Relaxed crystal structures

Bi2Mn3O9 (I23), relaxed in r2SCAN+U:
{"group": "I23", "cell": {"a": 8.826}, "sites": [["Bi", "8c", 0.1592, 0.1592, 0.1592], ["Mn", "12e", 0.3427, 0.5, 0], ["O", "12d", 0.3569, 0, 0], ["O", "24f", 0.3297, 0.2868, 0.0263]]}

LiYMn3O8 (Cm), relaxed in r2SCAN+U:
{"group": "Cm", "cell": {"a": 10.819, "b": 5.747, "c": 4.906, "beta": 109.74}, "sites": [["Y", "2a", 0.724, 0, 0.662], ["Li", "2a", 0.322, 0, 0.3737], ["Mn", "2a", -0.0022, 0, 0.5123], ["Mn", "4b", -0.0003, 0.2586, 0.0111], ["O", "4b", 0.0984, 0.2269, 0.4042], ["O", "4b", 0.8932, 0.2268, 0.6129], ["O", "2a", 0.0954, 0, 0.9086], ["O", "2a", 0.899, 0, 0.0987], ["O", "2a", 0.6063, 0, 0.963], ["O", "2a", 0.398, 0, 0.0654]]}

Mn2ThO6 (P-31m), relaxed in r2SCAN+U:
{"group": "P-31m", "cell": {"a": 4.953, "c": 5.009}, "sites": [["Th", "1a", 0, 0, 0], ["Mn", "2d", "1/3", "2/3", 0.5], ["O", "6k", 0.3694, 0, 0.2891]]}
